Relaxed structures: P6/mmm LaCu2(10-11) on R-3 Mo3Te4(10-11)

7 cells of LaCu2(10-11) on 3 of Mo3Te4(10-11), with [10-1-2] along [1-210]; the film is strained by −1.6% and −3.9% in the plane and +4.1% along its normal. The learned potential PET-MAD placed the film on the substrate, for up to three pairs of terminations. DFT then relaxed up to 6 Å on each side of the interface, with the rest of the substrate held and the rest of the film rigid, and the same atoms of each slab alone.

The interface (70 Cu, 35 La, 36 Mo and 48 Te atoms), relaxed in r2SCAN+rVV10:
189
Lattice="-7.424 7.1072 0 -6.494 -14.2145 0 0 0 40.32" pbc="T T F"
Te -5.327 -10.482 7.425
Te -5.637 -3.375 7.425
Te -5.947 3.732 7.425
Te -8.781 -9.19 8.101
Te -9.091 -2.083 8.101
Te -1.977 -2.083 8.101
Te -11.797 -6.829 8.396
Te -4.683 -6.829 8.396
Mo -10.443 -4.419 8.43
Mo -3.329 -4.419 8.43
Te -4.993 0.279 8.396
Mo -3.639 2.688 8.43
Te -8.207 -5.779 9.264
Te -8.517 1.329 9.264
Te -1.403 1.329 9.264
Mo -11.112 -9.379 9.579
Mo -11.422 -2.272 9.579
Mo -4.308 -2.272 9.579
Mo -5.349 -11.711 9.87
Mo -5.659 -4.604 9.87
Mo -5.969 2.504 9.87
Mo -8.88 -10.524 10.492
Mo -9.19 -3.417 10.492
Mo -2.076 -3.417 10.492
Mo -10.566 -5.809 10.74
Mo -3.452 -5.809 10.74
Mo -3.762 1.299 10.74
Te -6.319 -9.368 11.037
Te -6.629 -2.261 11.037
Te -6.939 4.846 11.037
Te -9.881 -8.341 11.883
Te -10.191 -1.233 11.883
Te -3.077 -1.233 11.883
Mo -11.504 -3.635 11.99
Mo -4.39 -3.635 11.99
Mo -4.7 3.473 11.99
Te -12.861 -6.003 12.213
Te -5.747 -6.003 12.213
Te -6.057 1.104 12.213
Te -8.794 -11.878 12.87
Te -9.104 -4.771 12.87
Te -9.414 2.336 12.87
Te -5.124 -10.091 14.545
Te -5.434 -2.984 14.545
Te -5.744 4.123 14.545
Te -8.46 -8.866 15.146
Te -8.822 -1.734 15.191
Te -1.655 -1.75 15.152
Mo -3.328 2.969 15.406
Mo -10.129 -4.13 15.483
Mo -3.018 -4.119 15.482
Te -4.684 0.603 15.476
Te -11.423 -6.521 15.577
Te -4.344 -6.497 15.638
Te -7.567 -12.593 16.271
Te -7.868 -5.416 16.355
Te -8.213 1.665 16.378
Mo -10.752 -9.077 16.646
Mo -3.951 -1.911 16.612
Mo -11.114 -1.974 16.68
Mo -12.408 -4.354 16.949
Mo -5.309 -4.271 16.933
Mo -5.633 2.769 16.889
Mo -8.522 -10.27 17.479
Mo -1.704 -3.063 17.538
Mo -8.861 -3.074 17.569
Mo -3.391 1.618 17.757
Mo -10.152 -5.439 17.86
Mo -3.068 -5.339 17.902
Te -6.285 -1.887 18.007
Te -6.55 5.144 18.105
Te -5.985 -9.124 18.17
Te -9.346 -8.02 18.892
Te -2.549 -0.826 18.918
Te -9.95 -0.814 18.994
Mo -4.312 3.792 18.99
Mo -11.15 -3.339 19.088
Mo -4.022 -3.127 19.058
Te -5.51 -5.552 19.338
Te -5.792 1.396 19.278
Te -12.526 -5.8 19.377
Te -8.466 -11.577 19.855
Te -8.646 -4.199 20.055
Te -8.925 2.945 20.05
La -7.425 -1.224 20.875
Cu -1.086 0.119 21.085
Cu -9.691 -9.265 21.28
La -5.236 -8.259 21.291
Cu -12.207 -4.111 21.447
La -6.591 5.009 21.466
La -10.185 -6.373 21.649
Cu -4.733 -2.242 21.743
La -3.884 0.46 21.666
Cu -7.127 -5.627 21.815
Cu -6.559 2.067 21.752
La -3.865 -4.871 21.855
Cu -10.07 -3.026 22.026
Cu -2.233 -2.155 22
Cu -10.04 -0.61 22.271
Cu -13.101 -6.233 22.367
Cu -4.414 3.245 22.498
La -7.525 -11.037 22.613
Cu -7.872 -7.955 22.569
Cu -6.518 -3.472 22.853
Cu -8.521 1.228 22.874
Cu -8.665 -4.299 23.736
Cu -8.205 3.682 23.681
Cu -5.807 -1.266 23.801
Cu -11.861 -7.243 24.179
Cu -3.431 -6.358 24.178
Cu -3.108 1.981 24.31
Cu -6.621 -9.107 24.429
La -0.947 -0.284 24.494
La -11.71 -4.168 24.589
La -9.775 -9.203 24.671
La -6.567 -6.209 24.692
La -3.662 -3.127 24.722
La -8.809 -1.326 24.692
La -6.07 1.759 24.684
Cu -6.253 4.776 24.933
Cu -9.656 -6.255 24.966
Cu -4.444 -8.314 25.072
Cu -3.924 -0.218 25.055
Cu -6.736 -3.239 25.187
Cu -9.007 1.874 25.185
Cu -7.515 -11.295 25.361
Cu -6.234 -12.506 26.95
Cu -8.488 -7.43 26.95
Cu -5.572 -4.384 26.95
Cu -10.742 -2.353 26.95
Cu -2.656 -1.338 26.95
Cu -7.826 0.693 26.95
Cu -4.91 3.739 26.95
La -6.33 -9.495 27.423
La -11.5 -7.464 27.423
La -3.414 -6.449 27.423
La -8.584 -4.418 27.423
La -5.668 -1.372 27.423
La -2.752 1.674 27.423
La -7.922 3.704 27.423
Cu -9.346 -9.529 27.893
Cu -6.43 -6.483 27.893
Cu -11.6 -4.452 27.893
Cu -3.514 -3.437 27.893
Cu -8.684 -1.406 27.893
Cu -0.598 -0.391 27.893
Cu -5.768 1.64 27.893
Cu -8.212 -10.612 29.862
Cu -5.296 -7.566 29.862
Cu -10.466 -5.535 29.862
Cu -2.38 -4.52 29.862
Cu -7.551 -2.489 29.862
Cu -4.634 0.557 29.862
Cu -6.888 5.634 29.862
La -6.052 -12.683 30.016
La -8.306 -7.607 30.016
La -5.39 -4.561 30.016
La -10.56 -2.53 30.016
La -2.474 -1.515 30.016
La -7.644 0.516 30.016
La -4.728 3.562 30.016
Cu -6.178 -9.643 30.92
Cu -11.347 -7.612 30.92
Cu -3.261 -6.597 30.92
Cu -8.431 -4.566 30.92
Cu -5.515 -1.52 30.92
Cu -2.599 1.526 30.92
Cu -7.769 3.557 30.92
Cu -9.796 -9.096 32.261
Cu -6.88 -6.05 32.261
Cu -12.05 -4.02 32.261
Cu -3.965 -3.004 32.261
Cu -9.134 -0.974 32.261
Cu -1.048 0.042 32.261
Cu -6.218 2.072 32.261
Cu -7.59 -8.294 32.765
Cu -12.76 -6.263 32.765
Cu -4.674 -5.248 32.765
Cu -9.844 -3.217 32.765
Cu -1.758 -2.202 32.765
Cu -6.928 -0.171 32.765
Cu -4.012 2.875 32.765
La -7.59 -11.212 33.029
La -4.674 -8.166 33.029
La -9.844 -6.136 33.029
La -6.928 -3.09 33.029
La -4.012 -0.044 33.029
La -9.182 1.987 33.029
La -6.266 5.033 33.029

The strained slab of P6/mmm LaCu2(10-11) alone (70 Cu and 35 La atoms), relaxed in r2SCAN+rVV10:
105
Lattice="-7.424 7.1072 0 -6.494 -14.2145 0 0 0 25.6" pbc="T T F"
La -7.927 -10.902 7.126
La -5.011 -7.853 7.124
La -10.17 -5.83 7.126
La -7.257 -2.785 7.127
La -4.343 0.263 7.127
La -9.521 2.302 7.124
La -6.604 5.346 7.125
Cu -5.013 -10.776 7.414
Cu -10.184 -8.746 7.414
Cu -7.264 -5.702 7.414
Cu -4.35 -2.654 7.415
Cu -9.522 -0.623 7.413
Cu -1.433 0.393 7.413
Cu -6.606 2.424 7.413
Cu -7.971 -7.942 7.903
Cu -13.141 -5.91 7.902
Cu -5.055 -4.895 7.903
Cu -10.226 -2.865 7.903
Cu -2.14 -1.848 7.902
Cu -7.31 0.182 7.904
Cu -4.395 3.228 7.905
Cu -6.426 -9.412 9.273
Cu -11.597 -7.38 9.274
Cu -3.511 -6.366 9.274
Cu -8.681 -4.335 9.275
Cu -5.765 -1.289 9.275
Cu -2.85 1.758 9.276
Cu -8.019 3.788 9.275
La -9.466 -9.415 10.165
La -6.551 -6.369 10.165
La -11.72 -4.339 10.164
La -3.635 -3.323 10.165
La -8.805 -1.293 10.164
La -0.72 -0.276 10.164
La -5.889 1.753 10.164
Cu -7.315 -11.481 10.342
Cu -4.399 -8.436 10.341
Cu -9.569 -6.405 10.342
Cu -6.653 -3.358 10.343
Cu -3.737 -0.312 10.343
Cu -8.907 1.718 10.341
Cu -5.991 4.764 10.341
Cu -6.181 -12.56 12.328
Cu -8.435 -7.484 12.328
Cu -5.519 -4.438 12.328
Cu -10.689 -2.407 12.328
Cu -2.603 -1.392 12.328
Cu -7.773 0.639 12.328
Cu -4.857 3.685 12.328
La -6.277 -9.549 12.8
La -11.447 -7.518 12.8
La -3.361 -6.503 12.8
La -8.531 -4.472 12.8
La -5.615 -1.426 12.8
La -2.699 1.62 12.8
La -7.869 3.651 12.8
Cu -9.293 -9.583 13.271
Cu -6.377 -6.537 13.271
Cu -11.547 -4.506 13.271
Cu -3.461 -3.491 13.271
Cu -8.631 -1.46 13.271
Cu -0.545 -0.445 13.271
Cu -5.715 1.586 13.271
Cu -8.159 -10.665 15.239
Cu -5.243 -7.62 15.239
Cu -10.413 -5.589 15.239
Cu -2.327 -4.574 15.239
Cu -7.497 -2.543 15.239
Cu -4.581 0.503 15.239
Cu -6.835 5.58 15.239
La -5.999 -12.737 15.394
La -8.253 -7.66 15.394
La -5.337 -4.614 15.394
La -10.507 -2.584 15.394
La -2.421 -1.569 15.394
La -7.59 0.462 15.394
La -4.674 3.508 15.394
Cu -6.124 -9.696 16.298
Cu -11.294 -7.666 16.298
Cu -3.208 -6.651 16.298
Cu -8.378 -4.62 16.298
Cu -5.462 -1.574 16.298
Cu -2.546 1.472 16.298
Cu -7.716 3.503 16.298
Cu -9.743 -9.15 17.638
Cu -6.827 -6.104 17.638
Cu -11.997 -4.074 17.638
Cu -3.911 -3.058 17.638
Cu -9.081 -1.028 17.638
Cu -0.995 -0.012 17.638
Cu -6.165 2.018 17.638
Cu -7.536 -8.348 18.142
Cu -12.706 -6.317 18.142
Cu -4.62 -5.302 18.142
Cu -9.79 -3.271 18.142
Cu -1.704 -2.256 18.142
Cu -6.875 -0.225 18.142
Cu -3.958 2.821 18.142
La -7.537 -11.266 18.406
La -4.621 -8.22 18.406
La -9.791 -6.189 18.406
La -6.875 -3.143 18.406
La -3.959 -0.098 18.406
La -9.129 1.933 18.406
La -6.213 4.979 18.406
